Relaxed structures from a DFT study of interstitial F at the coincidence interface of C54 TiSi2(001) with Ta-terminated WC-type TaN(0001)

They can include metastable forms and reference structures, such as a clean host or a free molecule. Learned potentials proposed many of the starting structures, and made any amorphous part.

A periodic cell (N57Si84Ta76Ti42), relaxed in r2SCAN with the first 59 atoms held:
259
Lattice="11.873 4.1324 0 2.3153 12.3972 0 0.4343 0.3208 24.1686" pbc="T T T"
Si 9.677 5.184 0.043
Si 1.862 6.778 0.019
Si 11.534 9.243 0.044
Si 6.886 9.517 0.03
Si 9.254 13.651 0
Si 4.654 2.365 0.056
Si 4.646 5.151 0.074
Si 6.914 6.719 0.055
Si 11.966 6.687 0.053
Ti 7.105 4.066 0.214
Ti 4.449 7.797 0.209
Si 2.211 9.549 0.192
Ti 6.93 12.13 0.25
Si 11.642 14.684 0.176
Ti 2.358 3.856 0.275
Ti 9.185 8.05 0.252
Ti 11.47 12.011 0.262
Ti 2.332 12.211 0.251
Si 2.337 1.17 0.476
Si 9.191 10.695 0.472
N 4.454 2.196 20.539
N 1.575 2.393 20.547
N 8.96 4.377 20.502
N 6.085 4.59 20.497
N 3.201 4.788 20.518
N 10.556 6.762 20.51
N 7.686 6.989 20.485
N 4.837 7.207 20.481
N 1.982 7.398 20.511
N 12.201 9.172 20.499
N 9.325 9.377 20.541
N 6.466 9.595 20.469
N 3.54 9.807 20.475
N 8.063 11.978 20.526
N 5.159 12.203 20.525
N 12.563 14.166 20.527
N 9.671 14.342 20.477
N 14.159 16.542 20.509
N 10.945 11.767 20.552
Ta 7.452 3.585 21.884
Ta 4.952 8.907 21.865
Ta 6.556 11.261 21.943
Ta 8.157 13.649 21.947
Ta 4.6 3.892 22.011
Ta 1.677 4.059 21.974
Ta 11.893 5.793 21.985
Ta 8.993 6.063 21.969
Ta 6.201 6.26 21.992
Ta 3.402 6.442 21.974
Ta 10.73 8.451 21.969
Ta 7.803 8.623 21.984
Ta 2.095 9.028 22.011
Ta 12.369 10.837 21.98
Ta 3.634 11.432 21.972
Ta 11.091 13.462 21.982
Ta 12.641 15.888 22.016
Ta 2.965 1.464 22.104
Ta 9.436 11.041 22.095
Si 5.025 10.939 24.163
Ti 3.357 5.918 2.207
Ti 8.18 5.917 2.195
Si 8.242 3.168 2.291
Si 0.97 4.55 2.297
Si 5.744 4.511 2.265
Si 10.537 4.498 2.309
Si 5.793 7.32 2.265
Si 10.565 7.291 2.262
Si 3.287 8.659 2.291
Si 8.048 8.692 2.349
Ti 5.715 10.046 2.27
Si 12.855 11.465 2.327
Ti 8.125 14.186 2.286
Ti 1.023 1.819 2.395
Si 3.48 3.149 2.371
Ti 10.509 10.011 2.384
Si 3.416 11.448 2.377
Si 8.088 11.456 2.412
Si 5.76 12.78 2.414
Si 10.423 12.783 2.385
Ti 12.859 14.18 2.377
Si 5.839 3.194 4.41
Si 3.347 4.547 4.436
Si 8.138 4.53 4.407
Ti 5.767 5.909 4.393
Ti 10.545 5.912 4.434
Si 3.395 7.29 4.411
Si 8.203 7.277 4.394
Si 5.696 8.64 4.388
Si 0.998 0.39 4.475
Ti 3.411 1.791 4.495
Si 1.067 3.218 4.506
Si 10.495 8.61 4.486
Ti 3.352 10.026 4.457
Ti 8.126 10.034 4.478
Ti 12.886 10.045 4.479
Si 5.747 11.402 4.451
Si 10.548 11.426 4.468
Si 8.083 12.826 4.468
Si 12.841 12.784 4.501
Ti 10.502 14.197 4.457
Si 12.883 15.583 4.487
Si 6.944 2.467 6.548
Si 6.967 5.207 6.519
Si 4.548 6.602 6.514
Ti 6.945 7.986 6.483
Si 4.586 9.301 6.527
Si 6.911 10.768 6.543
Ti 4.563 12.115 6.549
Ti 9.306 12.084 6.532
Si 2.177 2.459 6.63
Ti 4.599 3.801 6.552
Ti 9.32 3.834 6.63
Si 2.244 5.191 6.64
Si 11.762 5.26 6.598
Si 9.291 6.548 6.556
Ti 2.19 7.923 6.616
Si 9.362 9.354 6.572
Si 2.137 10.712 6.582
Si 11.651 10.707 6.63
Si 6.962 13.507 6.596
Si 11.68 13.485 6.628
Ti 11.694 7.963 6.662
Si 4.584 5.247 8.53
Si 6.929 6.618 8.513
Si 9.285 13.473 8.528
Si 6.94 9.401 8.568
Si 4.61 10.656 8.565
Si 2.34 1.074 8.666
Ti 6.973 3.857 8.713
Ti 9.343 7.934 8.669
Ti 4.57 7.964 8.748
Si 2.238 9.373 8.684
Si 9.275 10.729 8.674
Ti 6.952 12.102 8.743
Ti 14.002 16.249 8.697
Si 4.647 2.386 8.772
Si 9.329 5.269 8.779
Si 2.188 6.489 8.839
Si 11.651 6.54 8.824
Si 11.767 9.393 8.821
Ti 11.715 12.103 8.805
Si 11.555 14.807 8.806
Ti 2.255 3.795 8.863
Si 7.904 8.593 10.534
Si 3.603 11.415 10.515
Ti 1.294 1.713 10.815
Ti 3.89 5.701 10.788
Ti 7.713 6.032 10.758
Ti 10.202 9.851 10.824
Ti 5.832 10.1 10.794
Ti 9.809 14.16 10.793
Ti 12.994 14.237 10.843
Si 12.247 8.291 11.026
Si 3.404 3.159 11.099
Si 8.907 3.857 11.068
Si 5.981 3.973 11.116
Si 1.725 7.313 11.113
Si 9.942 7.252 11.125
Si 5.657 7.602 11.123
Si 3.508 9.001 11.12
Si 8.205 11.761 11.078
Si 5.766 12.622 11.097
Si 11.252 4.391 11.226
Si 11.279 12.093 11.288
Ta 7.833 8.643 13.123
Ta 3.664 11.485 13.122
Ta 1.738 4.069 13.25
Ta 9.077 5.995 13.242
Ta 6.154 6.213 13.235
Ta 8.174 13.677 13.249
Ta 2.976 1.528 13.26
Ta 7.451 3.638 13.283
Ta 4.561 3.883 13.307
Ta 11.934 5.832 13.286
Ta 3.272 6.527 13.294
Ta 10.722 8.441 13.306
Ta 4.958 8.895 13.321
Ta 2.031 9.072 13.331
Ta 12.303 10.8 13.3
Ta 9.464 11.091 13.271
Ta 6.562 11.29 13.293
Ta 11.053 13.477 13.37
Ta 12.641 15.781 13.361
N 1.581 2.426 14.733
N 6.077 4.588 14.749
N 3.2 4.826 14.745
N 10.563 6.772 14.746
N 7.702 6.984 14.674
N 4.82 7.199 14.735
N 9.314 9.385 14.697
N 6.458 9.602 14.71
N 3.547 9.828 14.727
N 8.062 12.007 14.733
N 5.156 12.216 14.699
N 14.165 16.555 14.726
N 4.462 2.211 14.754
N 8.953 4.368 14.769
N 1.923 7.418 14.784
N 12.211 9.14 14.755
N 10.941 11.775 14.77
N 12.558 14.157 14.813
N 9.644 14.378 14.759
Ta 7.822 8.653 16.137
Ta 2.965 1.475 16.176
Ta 7.46 3.648 16.185
Ta 4.58 3.866 16.188
Ta 1.703 4.082 16.181
Ta 11.959 5.826 16.177
Ta 9.075 6.045 16.166
Ta 6.206 6.263 16.157
Ta 3.323 6.476 16.185
Ta 10.693 8.432 16.181
Ta 4.944 8.872 16.166
Ta 2.061 9.087 16.203
Ta 12.314 10.821 16.199
Ta 9.432 11.042 16.18
Ta 6.555 11.266 16.162
Ta 3.673 11.485 16.153
Ta 11.045 13.433 16.213
Ta 8.16 13.654 16.177
Ta 12.662 15.832 16.204
N 4.461 2.194 17.635
N 1.587 2.412 17.634
N 8.963 4.376 17.628
N 6.082 4.592 17.622
N 3.201 4.803 17.632
N 10.578 6.766 17.625
N 7.701 6.989 17.608
N 4.827 7.2 17.612
N 1.944 7.415 17.639
N 12.198 9.155 17.634
N 9.315 9.378 17.621
N 6.446 9.597 17.604
N 3.56 9.819 17.617
N 10.931 11.761 17.643
N 8.053 11.983 17.625
N 5.167 12.207 17.62
N 12.551 14.159 17.648
N 9.66 14.373 17.634
N 14.166 16.554 17.627
Ta 4.944 8.87 19.047
Ta 2.963 1.469 19.099
Ta 7.464 3.642 19.064
Ta 4.581 3.858 19.083
Ta 1.702 4.076 19.085
Ta 11.956 5.822 19.082
Ta 9.079 6.041 19.069
Ta 6.201 6.256 19.059
Ta 3.328 6.466 19.075
Ta 10.696 8.434 19.079
Ta 7.824 8.656 19.058
Ta 2.061 9.084 19.084
Ta 12.32 10.821 19.088
Ta 9.439 11.039 19.099
Ta 6.556 11.262 19.065
Ta 3.671 11.48 19.067
Ta 11.052 13.425 19.089
Ta 8.164 13.644 19.077
Ta 12.662 15.825 19.086

A slab (FN57Si84Ta76Ti42), relaxed in r2SCAN with the first 59 atoms held:
260
Lattice="11.873 4.1324 0 2.3153 12.3972 0 0 0 34.83" pbc="T T F"
N 11.844 4.145 13.745
N 8.96 4.377 13.738
N 6.085 4.59 13.733
N 10.556 6.762 13.746
N 7.686 6.989 13.722
N 4.837 7.207 13.717
N 1.982 7.398 13.747
N 12.201 9.172 13.735
N 6.466 9.595 13.705
N 3.54 9.807 13.711
N 9.671 14.342 13.713
N 4.454 2.196 13.775
N 1.575 2.393 13.783
N 3.201 4.788 13.755
N 9.325 9.377 13.777
N 10.945 11.767 13.788
N 8.063 11.978 13.762
N 5.159 12.203 13.761
N 12.563 14.166 13.763
Ta 7.452 3.585 15.12
Ta 4.952 8.907 15.101
Ta 4.6 3.892 15.247
Ta 1.677 4.059 15.21
Ta 11.893 5.793 15.221
Ta 8.993 6.063 15.205
Ta 6.201 6.26 15.228
Ta 3.402 6.442 15.21
Ta 10.73 8.451 15.205
Ta 7.803 8.623 15.22
Ta 2.095 9.028 15.248
Ta 12.369 10.837 15.216
Ta 6.556 11.261 15.179
Ta 3.634 11.432 15.209
Ta 11.091 13.462 15.218
Ta 8.157 13.649 15.183
Ta 2.965 1.464 15.34
Ta 9.436 11.041 15.331
Ta 12.641 15.888 15.252
Si 10.111 5.504 17.448
Si 2.297 7.098 17.423
Si 11.968 9.564 17.449
Si 7.32 9.838 17.435
Si 5.025 10.939 17.399
Si 9.688 13.972 17.405
Si 5.088 2.686 17.46
Si 5.08 5.472 17.479
Si 7.348 7.04 17.46
Si 12.4 7.008 17.458
Ti 7.539 4.386 17.619
Ti 4.884 8.118 17.614
Si 2.646 9.87 17.597
Si 12.076 15.005 17.581
Ti 2.792 4.176 17.679
Ti 9.619 8.371 17.657
Ti 11.904 12.332 17.666
Ti 2.766 12.532 17.655
Ti 7.364 12.45 17.655
Si 2.771 1.491 17.88
Si 9.625 11.016 17.877
F 5.175 12.203 5.131
Ta 2.976 1.51 6.508
Ta 7.469 3.644 6.502
Ta 4.587 3.859 6.511
Ta 1.709 4.077 6.515
Ta 11.944 5.835 6.516
Ta 9.085 6.035 6.502
Ta 6.206 6.253 6.499
Ta 3.319 6.468 6.504
Ta 10.702 8.432 6.508
Ta 7.821 8.649 6.507
Ta 4.936 8.836 6.507
Ta 2.057 9.082 6.51
Ta 12.316 10.82 6.502
Ta 9.435 11.038 6.514
Ta 6.588 11.234 6.504
Ta 3.636 11.457 6.504
Ta 11.053 13.428 6.507
Ta 8.195 13.66 6.515
Ta 12.667 15.822 6.51
N 5.172 12.2 7.95
N 4.467 2.2 7.978
N 1.596 2.417 7.98
N 11.845 4.145 7.976
N 8.966 4.368 7.977
N 6.088 4.587 7.977
N 3.206 4.805 7.984
N 10.588 6.76 7.982
N 7.705 6.977 7.975
N 4.822 7.199 7.975
N 1.94 7.412 7.979
N 12.2 9.155 7.983
N 9.323 9.371 7.983
N 6.447 9.59 7.97
N 3.549 9.809 7.971
N 10.936 11.762 7.983
N 8.057 11.973 7.976
N 12.546 14.154 7.983
N 9.665 14.37 7.981
Ta 2.971 1.469 9.407
Ta 7.467 3.642 9.397
Ta 4.586 3.861 9.406
Ta 1.708 4.078 9.411
Ta 11.967 5.816 9.407
Ta 9.085 6.035 9.399
Ta 6.204 6.254 9.395
Ta 3.322 6.472 9.401
Ta 10.702 8.428 9.407
Ta 7.823 8.646 9.4
Ta 4.939 8.868 9.392
Ta 2.055 9.081 9.403
Ta 12.316 10.82 9.405
Ta 9.437 11.037 9.412
Ta 6.554 11.258 9.397
Ta 3.672 11.475 9.397
Ta 11.049 13.428 9.406
Ta 8.164 13.646 9.405
Ta 12.663 15.821 9.405
N 4.823 7.197 10.844
N 6.442 9.594 10.846
N 3.555 9.809 10.848
N 4.464 2.191 10.866
N 1.591 2.407 10.868
N 11.847 4.151 10.859
N 8.968 4.367 10.852
N 6.084 4.584 10.852
N 3.205 4.8 10.86
N 10.583 6.761 10.858
N 7.704 6.98 10.851
N 1.944 7.413 10.858
N 12.2 9.154 10.862
N 9.323 9.375 10.862
N 10.935 11.761 10.865
N 8.055 11.979 10.86
N 5.171 12.204 10.858
N 12.55 14.155 10.861
N 9.667 14.368 10.854
Ta 2.965 1.468 12.334
Ta 7.466 3.639 12.292
Ta 4.583 3.856 12.314
Ta 1.704 4.075 12.318
Ta 11.957 5.819 12.316
Ta 9.082 6.037 12.303
Ta 6.201 6.253 12.295
Ta 3.327 6.465 12.304
Ta 10.699 8.432 12.313
Ta 7.825 8.654 12.3
Ta 4.942 8.867 12.282
Ta 2.059 9.081 12.308
Ta 12.321 10.821 12.314
Ta 9.442 11.039 12.332
Ta 6.557 11.261 12.302
Ta 3.67 11.477 12.303
Ta 11.053 13.424 12.312
Ta 8.167 13.643 12.307
Ta 12.662 15.82 12.312
Ti 3.792 6.249 19.619
Ti 8.613 6.256 19.618
Si 8.686 3.513 19.706
Si 6.183 4.847 19.687
Si 10.972 4.84 19.722
Si 1.404 4.875 19.694
Si 11 7.624 19.681
Si 6.228 7.655 19.691
Si 3.727 8.99 19.703
Ti 6.154 10.379 19.697
Si 13.292 11.802 19.724
Ti 8.565 14.522 19.712
Ti 1.461 2.146 19.805
Si 3.918 3.479 19.78
Si 8.489 9.027 19.771
Ti 10.943 10.355 19.8
Si 3.855 11.782 19.791
Si 8.531 11.794 19.829
Si 6.194 13.109 19.831
Si 10.865 13.124 19.804
Ti 13.3 14.52 19.778
Si 3.785 4.879 21.843
Si 8.549 4.878 21.834
Ti 6.202 6.246 21.836
Si 3.844 7.625 21.826
Si 8.611 7.627 21.838
Si 6.131 8.969 21.842
Si 1.45 0.724 21.9
Ti 3.848 2.13 21.917
Si 1.504 3.545 21.906
Si 6.272 3.532 21.863
Ti 1.434 6.249 21.865
Ti 10.97 6.251 21.867
Si 10.898 8.954 21.897
Ti 3.788 10.365 21.876
Ti 8.55 10.371 21.911
Si 6.193 11.745 21.896
Si 10.945 11.778 21.895
Si 13.27 13.122 21.88
Si 8.518 13.153 21.906
Ti 10.918 14.547 21.885
Si 13.321 15.912 21.889
Si 4.965 6.915 23.949
Si 0.314 1.438 24.011
Si 2.601 2.803 24.038
Si 7.371 2.813 24.025
Ti 5.015 4.188 23.988
Ti 9.774 4.197 23.994
Si 2.661 5.561 24.016
Si 7.426 5.573 23.997
Si 9.719 6.934 23.991
Ti 2.627 8.309 23.99
Ti 7.371 8.309 23.98
Ti 12.13 8.311 24.024
Si 5.027 9.7 23.968
Si 9.79 9.696 24.028
Si 2.578 11.072 24.015
Si 7.336 11.066 24.001
Si 12.091 11.055 23.984
Ti 4.99 12.457 24.014
Ti 9.736 12.453 24.019
Si 7.39 13.85 24.004
Si 12.143 13.841 23.978
Si 5.048 2.792 26.124
Si 4.991 5.592 26.104
Si 9.785 5.579 26.123
Si 2.551 6.943 26.14
Si 7.306 6.948 26.131
Si 12.128 6.919 26.145
Ti 4.977 8.303 26.088
Si 2.675 9.699 26.14
Si 7.381 9.725 26.116
Si 12.095 9.733 26.128
Si 4.98 11.028 26.119
Ti 7.378 12.461 26.123
Ti 12.114 12.453 26.103
Si 12.128 15.175 26.11
Si 2.729 1.423 26.165
Ti 2.629 4.181 26.228
Ti 7.407 4.198 26.216
Ti 9.739 8.302 26.192
Si 9.676 11.061 26.164
Ti 2.617 12.458 26.197
Si 9.803 13.831 26.159
Ti 1.511 2.114 28.244
Si 6.002 5.004 28.249
Ti 3.727 6.234 28.247
Ti 8.512 6.247 28.219
Si 8.385 9.008 28.234
Si 3.977 11.74 28.237
Si 4.029 3.38 28.265
Si 8.791 3.368 28.253
Si 10.787 4.947 28.276
Si 1.244 4.999 28.26
Si 11.104 7.554 28.288
Si 6.122 7.671 28.299
Si 3.841 8.933 28.281
Ti 6.183 10.38 28.297
Ti 10.855 10.374 28.287
Si 8.527 11.838 28.304
Si 13.243 11.835 28.308
Si 6.219 13.097 28.324
Si 11 13.071 28.318
Ti 8.625 14.544 28.259
Ti 13.379 14.533 28.262

A slab (FN57Si84Ta76Ti42), relaxed in r2SCAN with the first 59 atoms held:
260
Lattice="11.873 4.1324 0 2.3153 12.3972 0 0 0 34.83" pbc="T T F"
N 11.844 4.145 13.745
N 8.96 4.377 13.738
N 6.085 4.59 13.733
N 10.556 6.762 13.746
N 7.686 6.989 13.722
N 4.837 7.207 13.717
N 1.982 7.398 13.747
N 12.201 9.172 13.735
N 6.466 9.595 13.705
N 3.54 9.807 13.711
N 9.671 14.342 13.713
N 4.454 2.196 13.775
N 1.575 2.393 13.783
N 3.201 4.788 13.755
N 9.325 9.377 13.777
N 10.945 11.767 13.788
N 8.063 11.978 13.762
N 5.159 12.203 13.761
N 12.563 14.166 13.763
Ta 7.452 3.585 15.12
Ta 4.952 8.907 15.101
Ta 4.6 3.892 15.247
Ta 1.677 4.059 15.21
Ta 11.893 5.793 15.221
Ta 8.993 6.063 15.205
Ta 6.201 6.26 15.228
Ta 3.402 6.442 15.21
Ta 10.73 8.451 15.205
Ta 7.803 8.623 15.22
Ta 2.095 9.028 15.248
Ta 12.369 10.837 15.216
Ta 6.556 11.261 15.179
Ta 3.634 11.432 15.209
Ta 11.091 13.462 15.218
Ta 8.157 13.649 15.183
Ta 2.965 1.464 15.34
Ta 9.436 11.041 15.331
Ta 12.641 15.888 15.252
Si 10.111 5.504 17.448
Si 2.297 7.098 17.423
Si 11.968 9.564 17.449
Si 7.32 9.838 17.435
Si 5.025 10.939 17.399
Si 9.688 13.972 17.405
Si 5.088 2.686 17.46
Si 5.08 5.472 17.479
Si 7.348 7.04 17.46
Si 12.4 7.008 17.458
Ti 7.539 4.386 17.619
Ti 4.884 8.118 17.614
Si 2.646 9.87 17.597
Si 12.076 15.005 17.581
Ti 2.792 4.176 17.679
Ti 9.619 8.371 17.657
Ti 11.904 12.332 17.666
Ti 2.766 12.532 17.655
Ti 7.364 12.45 17.655
Si 2.771 1.491 17.88
Si 9.625 11.016 17.877
F 9.2 7.701 4.973
Ta 2.978 1.468 6.511
Ta 7.473 3.66 6.506
Ta 4.584 3.855 6.507
Ta 1.691 4.073 6.512
Ta 11.989 5.803 6.529
Ta 9.09 6.053 6.476
Ta 6.179 6.241 6.52
Ta 3.31 6.468 6.503
Ta 10.685 8.423 6.481
Ta 7.835 8.637 6.475
Ta 4.953 8.853 6.505
Ta 2.057 9.081 6.495
Ta 12.299 10.814 6.514
Ta 9.438 11.066 6.528
Ta 6.568 11.246 6.508
Ta 3.682 11.465 6.504
Ta 11.055 13.442 6.506
Ta 8.168 13.653 6.508
Ta 12.669 15.841 6.511
N 4.471 2.192 7.984
N 1.593 2.409 7.992
N 11.852 4.15 7.987
N 8.97 4.378 7.968
N 6.084 4.584 7.983
N 3.2 4.8 7.98
N 10.588 6.759 7.979
N 7.7 6.978 7.973
N 4.818 7.194 7.979
N 1.937 7.412 7.976
N 12.191 9.15 7.974
N 9.321 9.377 7.979
N 6.447 9.584 7.966
N 3.559 9.804 7.973
N 10.935 11.767 7.989
N 8.056 11.983 7.988
N 5.177 12.196 7.98
N 12.55 14.159 7.976
N 9.67 14.377 7.978
Ta 2.972 1.467 9.412
Ta 7.468 3.644 9.397
Ta 4.584 3.858 9.406
Ta 1.705 4.076 9.408
Ta 11.964 5.818 9.412
Ta 9.084 6.036 9.392
Ta 6.203 6.253 9.399
Ta 3.319 6.469 9.4
Ta 10.7 8.429 9.398
Ta 7.821 8.647 9.391
Ta 4.939 8.863 9.392
Ta 2.058 9.08 9.398
Ta 12.315 10.82 9.406
Ta 9.436 11.039 9.414
Ta 6.555 11.257 9.402
Ta 3.674 11.472 9.402
Ta 11.052 13.432 9.405
Ta 8.169 13.649 9.406
Ta 12.665 15.824 9.403
N 7.704 6.981 10.848
N 4.821 7.195 10.847
N 6.444 9.591 10.846
N 3.555 9.807 10.849
N 4.466 2.191 10.868
N 1.591 2.409 10.871
N 11.847 4.15 10.861
N 8.969 4.37 10.851
N 6.084 4.583 10.854
N 3.204 4.799 10.86
N 10.581 6.763 10.857
N 1.943 7.413 10.858
N 12.198 9.153 10.861
N 9.322 9.375 10.858
N 10.936 11.763 10.866
N 8.056 11.981 10.863
N 5.171 12.203 10.864
N 12.552 14.155 10.859
N 9.669 14.37 10.855
Ta 2.965 1.468 12.335
Ta 7.467 3.64 12.291
Ta 4.583 3.856 12.314
Ta 1.704 4.075 12.317
Ta 11.957 5.819 12.316
Ta 9.082 6.038 12.301
Ta 6.2 6.252 12.295
Ta 3.326 6.464 12.304
Ta 10.699 8.433 12.311
Ta 7.825 8.654 12.298
Ta 4.942 8.866 12.281
Ta 2.059 9.081 12.307
Ta 12.321 10.821 12.314
Ta 9.443 11.039 12.332
Ta 6.557 11.26 12.303
Ta 3.67 11.477 12.305
Ta 11.054 13.425 12.312
Ta 8.168 13.643 12.308
Ta 12.662 15.821 12.311
Ti 3.792 6.25 19.619
Ti 8.613 6.256 19.618
Si 8.686 3.513 19.706
Si 6.183 4.847 19.686
Si 10.972 4.84 19.722
Si 1.404 4.876 19.694
Si 11 7.624 19.681
Si 6.228 7.655 19.691
Si 3.727 8.99 19.703
Ti 6.155 10.379 19.697
Si 13.292 11.802 19.724
Ti 8.565 14.522 19.712
Ti 1.461 2.146 19.805
Si 3.918 3.479 19.78
Si 8.489 9.027 19.771
Ti 10.943 10.355 19.8
Si 3.855 11.782 19.791
Si 8.532 11.794 19.829
Si 6.194 13.109 19.831
Si 10.865 13.124 19.804
Ti 13.3 14.52 19.778
Si 3.785 4.879 21.843
Si 8.55 4.878 21.834
Ti 6.202 6.246 21.836
Si 3.845 7.625 21.826
Si 8.611 7.627 21.838
Si 6.132 8.969 21.842
Si 1.451 0.724 21.9
Ti 3.849 2.13 21.917
Si 1.504 3.545 21.905
Si 6.272 3.532 21.863
Ti 1.435 6.25 21.865
Ti 10.97 6.251 21.867
Si 10.899 8.954 21.897
Ti 3.788 10.365 21.876
Ti 8.55 10.371 21.911
Si 6.193 11.745 21.896
Si 10.945 11.778 21.895
Si 13.27 13.122 21.88
Si 8.518 13.153 21.906
Ti 10.918 14.547 21.884
Si 13.321 15.912 21.889
Si 4.966 6.915 23.949
Si 0.314 1.438 24.011
Si 2.601 2.803 24.038
Si 7.371 2.813 24.024
Ti 5.016 4.188 23.988
Ti 9.774 4.197 23.994
Si 2.662 5.562 24.016
Si 7.426 5.573 23.997
Si 9.72 6.934 23.991
Ti 2.627 8.309 23.99
Ti 7.372 8.309 23.98
Ti 12.13 8.312 24.024
Si 5.027 9.701 23.968
Si 9.79 9.697 24.027
Si 2.579 11.072 24.016
Si 7.336 11.066 24.001
Si 12.091 11.055 23.984
Ti 4.99 12.457 24.014
Ti 9.737 12.454 24.019
Si 12.143 13.841 23.978
Si 7.39 13.85 24.004
Si 5.049 2.793 26.123
Si 4.992 5.592 26.104
Si 9.785 5.579 26.123
Si 2.552 6.943 26.14
Si 7.307 6.948 26.132
Si 12.128 6.919 26.145
Ti 4.978 8.303 26.088
Si 2.676 9.699 26.14
Si 7.382 9.725 26.116
Si 12.095 9.734 26.127
Si 4.981 11.028 26.119
Ti 7.378 12.461 26.123
Ti 12.114 12.453 26.102
Si 12.129 15.176 26.11
Si 2.729 1.423 26.165
Ti 2.629 4.181 26.227
Ti 7.408 4.199 26.215
Ti 9.739 8.302 26.191
Si 9.677 11.061 26.163
Ti 2.618 12.458 26.197
Si 9.804 13.831 26.159
Ti 1.511 2.115 28.244
Si 6.003 5.004 28.249
Ti 3.728 6.234 28.247
Ti 8.512 6.247 28.22
Si 8.387 9.007 28.234
Si 3.978 11.74 28.237
Si 4.03 3.38 28.265
Si 8.791 3.368 28.253
Si 10.786 4.948 28.276
Si 1.245 5 28.259
Si 11.104 7.556 28.288
Si 6.122 7.671 28.299
Si 3.842 8.933 28.281
Ti 6.185 10.38 28.296
Ti 10.855 10.375 28.287
Si 8.528 11.838 28.304
Si 13.244 11.835 28.309
Si 6.22 13.097 28.324
Si 11 13.072 28.318
Ti 8.625 14.544 28.259
Ti 13.38 14.533 28.262
